Relaxed structures from a DFT study of SiHCl2 adsorbed on Si-terminated CoSi2(111)

They can include metastable forms and reference structures, such as a clean host or a free molecule. Learned potentials proposed many of the starting structures, and made any amorphous part.

A slab (Cl2Co36HSi73), relaxed in rev-vdW-DF2 with the first 54 atoms held:
112
Lattice="11.3475 0 0 -5.6737 9.8272 0 0 0 27.5" pbc="T T F"
Si 0 2.184 6
Si 3.783 2.184 6
Si 7.565 2.184 6
Si -1.891 5.46 6
Si 1.891 5.46 6
Si 5.674 5.46 6
Si -3.782 8.735 6
Si 0 8.735 6
Si 3.783 8.735 6
Co 1.891 1.092 6.772
Co 5.674 1.092 6.772
Co 9.456 1.092 6.772
Co 0 4.368 6.772
Co 3.783 4.368 6.772
Co 7.565 4.368 6.772
Co -1.891 7.643 6.772
Co 1.891 7.643 6.772
Co 5.674 7.643 6.772
Si 0 0 7.544
Si 3.783 0 7.544
Si 7.565 0 7.544
Si -1.891 3.276 7.544
Si 1.891 3.276 7.544
Si 5.674 3.276 7.544
Si -3.783 6.552 7.544
Si 0 6.552 7.544
Si 3.783 6.552 7.544
Si 1.891 1.092 9.088
Si 5.674 1.092 9.088
Si 9.456 1.092 9.088
Si 0 4.368 9.088
Si 3.783 4.368 9.088
Si 7.565 4.368 9.088
Si -1.891 7.643 9.088
Si 1.891 7.643 9.088
Si 5.674 7.643 9.088
Co 0 0 9.861
Co 3.783 0 9.861
Co 7.565 0 9.861
Co -1.891 3.276 9.861
Co 1.891 3.276 9.861
Co 5.674 3.276 9.861
Co -3.783 6.552 9.861
Co 0 6.552 9.861
Co 3.783 6.552 9.861
Si 0 2.184 10.633
Si 3.783 2.184 10.633
Si 7.565 2.184 10.633
Si -1.891 5.46 10.633
Si 1.891 5.46 10.633
Si 5.674 5.46 10.633
Si -3.782 8.735 10.633
Si 0 8.735 10.633
Si 3.783 8.735 10.633
Si -1.857 3.26 12.192
Si 1.923 3.257 12.191
Si 5.705 3.257 12.188
Si -3.74 6.527 12.197
Si 0.031 6.529 12.192
Si 3.805 6.522 12.196
Si -5.638 9.821 12.196
Si -1.86 9.808 12.188
Si 1.924 9.808 12.188
Co 3.812 2.166 12.929
Co 7.593 2.167 12.928
Co 5.705 5.44 12.935
Co -3.75 8.717 12.935
Co 0.028 8.718 12.928
Co 3.816 8.715 12.926
Co 0.03 2.186 12.954
Co -1.849 5.435 12.955
Co 1.905 5.431 12.954
Si 1.917 1.08 13.711
Si 5.697 1.078 13.7
Si 9.481 1.078 13.696
Si 3.805 4.351 13.71
Si 7.592 4.351 13.715
Si -1.864 7.628 13.715
Si 1.915 7.628 13.697
Si 5.7 7.628 13.707
Si 0.024 4.353 13.785
Si 3.82 2.162 15.236
Si 7.571 2.159 15.234
Si 0.024 8.741 15.234
Si 3.81 8.718 15.24
Si 0.027 2.186 15.276
Si -1.855 5.438 15.27
Si 1.902 5.434 15.276
Si 5.701 5.44 15.252
Si -3.753 8.72 15.252
Co 1.915 1.081 16.011
Co 5.694 1.079 16.006
Co 9.478 1.076 15.988
Co 3.804 4.351 16.011
Co 7.595 4.352 16.02
Co -1.863 7.625 16.02
Co 1.915 7.631 15.989
Co 5.699 7.628 16.011
Co 0.022 4.354 16.23
Si 1.96 3.236 16.699
Si 9.423 3.222 16.672
Si 5.691 3.261 16.707
Si -3.771 6.544 16.698
Si 3.804 6.544 16.682
Si 0.029 6.605 16.673
Si -5.658 9.812 16.681
Si -1.871 9.819 16.707
Si 1.911 9.815 16.691
Si -0.135 4.44 18.537
H -1.337 5.15 19.077
Cl -0.21 2.574 19.514
Cl 1.465 5.398 19.518

A slab (Cl2Co36HSi73), relaxed in rev-vdW-DF2 with the first 54 atoms held:
112
Lattice="11.3475 0 0 -5.6737 9.8272 0 0 0 27.5" pbc="T T F"
Si 0 2.184 6
Si 3.783 2.184 6
Si 7.565 2.184 6
Si -1.891 5.46 6
Si 1.891 5.46 6
Si 5.674 5.46 6
Si -3.782 8.735 6
Si 0 8.735 6
Si 3.783 8.735 6
Co 1.891 1.092 6.772
Co 5.674 1.092 6.772
Co 9.456 1.092 6.772
Co 0 4.368 6.772
Co 3.783 4.368 6.772
Co 7.565 4.368 6.772
Co -1.891 7.643 6.772
Co 1.891 7.643 6.772
Co 5.674 7.643 6.772
Si 0 0 7.544
Si 3.783 0 7.544
Si 7.565 0 7.544
Si -1.891 3.276 7.544
Si 1.891 3.276 7.544
Si 5.674 3.276 7.544
Si -3.783 6.552 7.544
Si 0 6.552 7.544
Si 3.783 6.552 7.544
Si 1.891 1.092 9.088
Si 5.674 1.092 9.088
Si 9.456 1.092 9.088
Si 0 4.368 9.088
Si 3.783 4.368 9.088
Si 7.565 4.368 9.088
Si -1.891 7.643 9.088
Si 1.891 7.643 9.088
Si 5.674 7.643 9.088
Co 0 0 9.861
Co 3.783 0 9.861
Co 7.565 0 9.861
Co -1.891 3.276 9.861
Co 1.891 3.276 9.861
Co 5.674 3.276 9.861
Co -3.783 6.552 9.861
Co 0 6.552 9.861
Co 3.783 6.552 9.861
Si 0 2.184 10.633
Si 3.783 2.184 10.633
Si 7.565 2.184 10.633
Si -1.891 5.46 10.633
Si 1.891 5.46 10.633
Si 5.674 5.46 10.633
Si -3.782 8.735 10.633
Si 0 8.735 10.633
Si 3.783 8.735 10.633
Si 1.913 3.247 12.196
Si -1.861 3.254 12.192
Si 5.715 3.252 12.197
Si -3.752 6.534 12.188
Si 0.032 6.533 12.188
Si 3.818 6.547 12.196
Si -5.642 9.809 12.191
Si -1.861 9.81 12.188
Si 1.925 9.812 12.192
Co 3.813 2.165 12.935
Co -1.864 5.443 12.928
Co 1.924 5.441 12.926
Co 5.705 5.442 12.935
Co -3.754 8.719 12.928
Co 0.028 8.72 12.928
Co 0.013 2.157 12.954
Co 7.607 2.16 12.955
Co 3.812 8.738 12.954
Si 1.913 1.076 13.71
Si 5.7 1.076 13.715
Si 0.023 4.353 13.697
Si 3.808 4.353 13.707
Si 7.592 4.353 13.715
Si -1.869 7.63 13.7
Si 1.915 7.63 13.697
Si 5.699 7.632 13.71
Si 9.48 1.079 13.785
Si 1.918 5.444 15.24
Si -1.869 5.467 15.234
Si -3.747 8.715 15.236
Si 0.005 8.712 15.234
Si 0.009 2.16 15.276
Si 3.808 2.166 15.252
Si 7.6 2.164 15.27
Si 5.702 5.446 15.252
Si 3.808 8.739 15.276
Co 1.91 1.077 16.01
Co 5.702 1.078 16.02
Co 0.023 4.357 15.989
Co 3.806 4.354 16.011
Co 7.591 4.351 16.02
Co -1.872 7.633 16.006
Co 1.912 7.629 15.989
Co 5.696 7.634 16.011
Co 9.477 1.08 16.229
Si -1.864 3.332 16.672
Si 1.911 3.27 16.681
Si 5.684 3.27 16.698
Si -3.764 6.545 16.707
Si 0.018 6.541 16.691
Si 3.797 6.537 16.681
Si -5.607 9.789 16.698
Si -1.876 9.815 16.707
Si 1.857 9.775 16.672
Si 9.325 1.168 18.537
H 8.118 1.865 19.08
Cl -0.431 2.145 19.513
Cl 3.601 9.129 19.513

A slab (Cl2Co36HSi73), relaxed in rev-vdW-DF2 with the first 54 atoms held:
112
Lattice="11.3475 0 0 -5.6737 9.8272 0 0 0 27.5" pbc="T T F"
Si 0 2.184 6
Si 3.783 2.184 6
Si 7.565 2.184 6
Si -1.891 5.46 6
Si 1.891 5.46 6
Si 5.674 5.46 6
Si -3.782 8.735 6
Si 0 8.735 6
Si 3.783 8.735 6
Co 1.891 1.092 6.772
Co 5.674 1.092 6.772
Co 9.456 1.092 6.772
Co 0 4.368 6.772
Co 3.783 4.368 6.772
Co 7.565 4.368 6.772
Co -1.891 7.643 6.772
Co 1.891 7.643 6.772
Co 5.674 7.643 6.772
Si 0 0 7.544
Si 3.783 0 7.544
Si 7.565 0 7.544
Si -1.891 3.276 7.544
Si 1.891 3.276 7.544
Si 5.674 3.276 7.544
Si -3.783 6.552 7.544
Si 0 6.552 7.544
Si 3.783 6.552 7.544
Si 1.891 1.092 9.088
Si 5.674 1.092 9.088
Si 9.456 1.092 9.088
Si 0 4.368 9.088
Si 3.783 4.368 9.088
Si 7.565 4.368 9.088
Si -1.891 7.643 9.088
Si 1.891 7.643 9.088
Si 5.674 7.643 9.088
Co 0 0 9.861
Co 3.783 0 9.861
Co 7.565 0 9.861
Co -1.891 3.276 9.861
Co 1.891 3.276 9.861
Co 5.674 3.276 9.861
Co -3.783 6.552 9.861
Co 0 6.552 9.861
Co 3.783 6.552 9.861
Si 0 2.184 10.633
Si 3.783 2.184 10.633
Si 7.565 2.184 10.633
Si -1.891 5.46 10.633
Si 1.891 5.46 10.633
Si 5.674 5.46 10.633
Si -3.782 8.735 10.633
Si 0 8.735 10.633
Si 3.783 8.735 10.633
Si -1.859 3.261 12.193
Si 1.916 3.261 12.186
Si 5.701 3.264 12.187
Si -3.74 6.527 12.195
Si 0.029 6.53 12.193
Si 3.8 6.526 12.197
Si -5.643 9.824 12.197
Si -1.867 9.81 12.187
Si 1.921 9.81 12.188
Co 3.807 2.169 12.924
Co 7.589 2.17 12.927
Co 5.705 5.447 12.93
Co -3.756 8.714 12.93
Co 0.024 8.722 12.927
Co 3.811 8.719 12.933
Co 0.027 2.188 12.963
Co -1.85 5.436 12.954
Co 1.901 5.434 12.963
Si 1.915 1.082 13.698
Si 5.696 1.079 13.696
Si 9.476 1.083 13.701
Si 3.803 4.351 13.698
Si 7.588 4.353 13.711
Si -1.867 7.63 13.711
Si 1.909 7.63 13.701
Si 5.696 7.63 13.709
Si 0.024 4.354 13.787
Si 3.831 2.155 15.224
Si 7.568 2.167 15.232
Si 5.694 5.45 15.242
Si -3.764 8.722 15.242
Si 0.016 8.741 15.232
Si 0.023 2.188 15.287
Si -1.864 5.443 15.268
Si 1.899 5.437 15.287
Si 3.799 8.725 15.251
Co 1.915 1.08 15.991
Co 5.694 1.08 16.007
Co 9.47 1.087 15.997
Co 3.805 4.352 15.991
Co 7.582 4.362 16.018
Co -1.878 7.631 16.018
Co 1.902 7.633 15.997
Co 5.691 7.633 16.015
Co 0.015 4.359 16.229
Si 2 3.212 16.72
Si 9.404 3.24 16.673
Si 5.688 3.265 16.69
Si -3.778 6.548 16.698
Si 3.796 6.542 16.676
Si 0.004 6.613 16.673
Si -5.66 9.82 16.677
Si -1.875 9.819 16.69
Si 1.906 9.818 16.697
H 1.844 3.301 18.412
Si 0.376 4.149 18.39
Cl -0.629 2.837 19.656
Cl 1.012 5.672 19.658

A slab (Cl2Co36HSi73), relaxed in rev-vdW-DF2 with the first 54 atoms held:
112
Lattice="11.3475 0 0 -5.6737 9.8272 0 0 0 27.5" pbc="T T F"
Si 0 2.184 6
Si 3.783 2.184 6
Si 7.565 2.184 6
Si -1.891 5.46 6
Si 1.891 5.46 6
Si 5.674 5.46 6
Si -3.782 8.735 6
Si 0 8.735 6
Si 3.783 8.735 6
Co 1.891 1.092 6.772
Co 5.674 1.092 6.772
Co 9.456 1.092 6.772
Co 0 4.368 6.772
Co 3.783 4.368 6.772
Co 7.565 4.368 6.772
Co -1.891 7.643 6.772
Co 1.891 7.643 6.772
Co 5.674 7.643 6.772
Si 0 0 7.544
Si 3.783 0 7.544
Si 7.565 0 7.544
Si -1.891 3.276 7.544
Si 1.891 3.276 7.544
Si 5.674 3.276 7.544
Si -3.783 6.552 7.544
Si 0 6.552 7.544
Si 3.783 6.552 7.544
Si 1.891 1.092 9.088
Si 5.674 1.092 9.088
Si 9.456 1.092 9.088
Si 0 4.368 9.088
Si 3.783 4.368 9.088
Si 7.565 4.368 9.088
Si -1.891 7.643 9.088
Si 1.891 7.643 9.088
Si 5.674 7.643 9.088
Co 0 0 9.861
Co 3.783 0 9.861
Co 7.565 0 9.861
Co -1.891 3.276 9.861
Co 1.891 3.276 9.861
Co 5.674 3.276 9.861
Co -3.783 6.552 9.861
Co 0 6.552 9.861
Co 3.783 6.552 9.861
Si 0 2.184 10.633
Si 3.783 2.184 10.633
Si 7.565 2.184 10.633
Si -1.891 5.46 10.633
Si 1.891 5.46 10.633
Si 5.674 5.46 10.633
Si -3.782 8.735 10.633
Si 0 8.735 10.633
Si 3.783 8.735 10.633
Si -1.859 3.258 12.188
Si 1.923 3.259 12.192
Si 5.703 3.258 12.191
Si -3.763 6.525 12.197
Si 0.04 6.523 12.197
Si 3.812 6.529 12.192
Si -5.642 9.809 12.188
Si -1.864 9.821 12.196
Si 1.922 9.808 12.188
Co 0.028 2.166 12.928
Co 7.595 2.168 12.928
Co -1.865 5.44 12.934
Co -3.756 8.717 12.934
Co 0.026 8.715 12.927
Co 3.813 8.718 12.928
Co 3.809 2.185 12.954
Co 1.933 5.432 12.956
Co 5.686 5.433 12.954
Si 1.914 1.079 13.71
Si 5.697 1.079 13.697
Si 9.481 1.078 13.7
Si 0.024 4.35 13.711
Si 7.585 4.351 13.714
Si -1.87 7.628 13.707
Si 1.916 7.629 13.699
Si 5.695 7.627 13.714
Si 3.805 4.353 13.786
Si 0.009 2.161 15.237
Si 7.605 2.159 15.234
Si -3.765 8.72 15.25
Si 0.02 8.718 15.242
Si 3.806 8.74 15.235
Si 3.802 2.185 15.276
Si -1.871 5.44 15.251
Si 1.925 5.434 15.277
Si 5.681 5.437 15.271
Co 1.91 1.08 16.01
Co 5.695 1.076 15.989
Co 9.478 1.079 16.006
Co 0.022 4.351 16.012
Co 7.579 4.352 16.019
Co -1.873 7.628 16.01
Co 1.911 7.63 15.991
Co 5.689 7.624 16.019
Co 3.801 4.352 16.231
Si 1.857 3.234 16.697
Si 5.742 3.223 16.674
Si -1.876 3.261 16.707
Si -3.762 6.544 16.692
Si 0.01 6.545 16.686
Si 3.79 6.604 16.674
Si -5.66 9.817 16.706
Si -1.875 9.811 16.681
Si 1.906 9.816 16.692
Si 3.932 4.432 18.541
H 5.133 5.133 19.092
Cl 3.994 2.561 19.51
Cl 2.332 5.395 19.515

A slab (Cl2Co36HSi73), relaxed in rev-vdW-DF2 with the first 54 atoms held:
112
Lattice="11.3475 0 0 -5.6737 9.8272 0 0 0 27.5" pbc="T T F"
Si 0 2.184 6
Si 3.783 2.184 6
Si 7.565 2.184 6
Si -1.891 5.46 6
Si 1.891 5.46 6
Si 5.674 5.46 6
Si -3.782 8.735 6
Si 0 8.735 6
Si 3.783 8.735 6
Co 1.891 1.092 6.772
Co 5.674 1.092 6.772
Co 9.456 1.092 6.772
Co 0 4.368 6.772
Co 3.783 4.368 6.772
Co 7.565 4.368 6.772
Co -1.891 7.643 6.772
Co 1.891 7.643 6.772
Co 5.674 7.643 6.772
Si 0 0 7.544
Si 3.783 0 7.544
Si 7.565 0 7.544
Si -1.891 3.276 7.544
Si 1.891 3.276 7.544
Si 5.674 3.276 7.544
Si -3.783 6.552 7.544
Si 0 6.552 7.544
Si 3.783 6.552 7.544
Si 1.891 1.092 9.088
Si 5.674 1.092 9.088
Si 9.456 1.092 9.088
Si 0 4.368 9.088
Si 3.783 4.368 9.088
Si 7.565 4.368 9.088
Si -1.891 7.643 9.088
Si 1.891 7.643 9.088
Si 5.674 7.643 9.088
Co 0 0 9.861
Co 3.783 0 9.861
Co 7.565 0 9.861
Co -1.891 3.276 9.861
Co 1.891 3.276 9.861
Co 5.674 3.276 9.861
Co -3.783 6.552 9.861
Co 0 6.552 9.861
Co 3.783 6.552 9.861
Si 0 2.184 10.633
Si 3.783 2.184 10.633
Si 7.565 2.184 10.633
Si -1.891 5.46 10.633
Si 1.891 5.46 10.633
Si 5.674 5.46 10.633
Si -3.782 8.735 10.633
Si 0 8.735 10.633
Si 3.783 8.735 10.633
Si -1.859 3.258 12.188
Si 1.924 3.259 12.188
Si 5.702 3.271 12.196
Si -3.752 6.535 12.191
Si 0.033 6.535 12.188
Si 3.815 6.536 12.192
Si -5.643 9.806 12.192
Si -1.871 9.802 12.197
Si 1.931 9.8 12.197
Co 0.032 2.168 12.928
Co 3.809 2.167 12.934
Co 7.591 2.166 12.926
Co -1.86 5.445 12.928
Co 1.921 5.443 12.929
Co 0.028 8.717 12.934
Co 5.701 5.463 12.954
Co -3.77 8.71 12.954
Co 3.825 8.71 12.956
Si 1.913 1.077 13.714
Si 5.696 1.078 13.707
Si 9.482 1.079 13.698
Si 0.025 4.355 13.7
Si 3.806 4.356 13.71
Si 7.589 4.356 13.697
Si -1.87 7.629 13.714
Si 1.916 7.627 13.711
Si 5.697 7.63 13.785
Si 0.025 2.191 15.234
Si 3.801 2.171 15.25
Si 7.586 2.169 15.241
Si -1.851 5.438 15.234
Si 1.902 5.439 15.237
Si 5.694 5.464 15.276
Si -3.773 8.715 15.27
Si 0.021 8.718 15.251
Si 3.817 8.713 15.277
Co 1.908 1.075 16.019
Co 5.692 1.079 16.01
Co 9.477 1.082 15.99
Co 0.023 4.357 16.006
Co 3.802 4.359 16.01
Co 7.586 4.354 15.989
Co -1.876 7.63 16.019
Co 1.915 7.629 16.012
Co 5.694 7.631 16.23
Si 0.008 0.056 16.673
Si -1.876 3.267 16.692
Si 1.906 3.268 16.706
Si 5.691 3.262 16.682
Si -3.713 6.501 16.674
Si 0.016 6.539 16.707
Si 3.75 6.513 16.698
Si -1.87 9.821 16.693
Si 1.903 9.823 16.686
Si 5.83 7.717 18.538
H -4.306 8.404 19.085
Cl 5.864 5.849 19.513
Cl 4.246 8.707 19.513
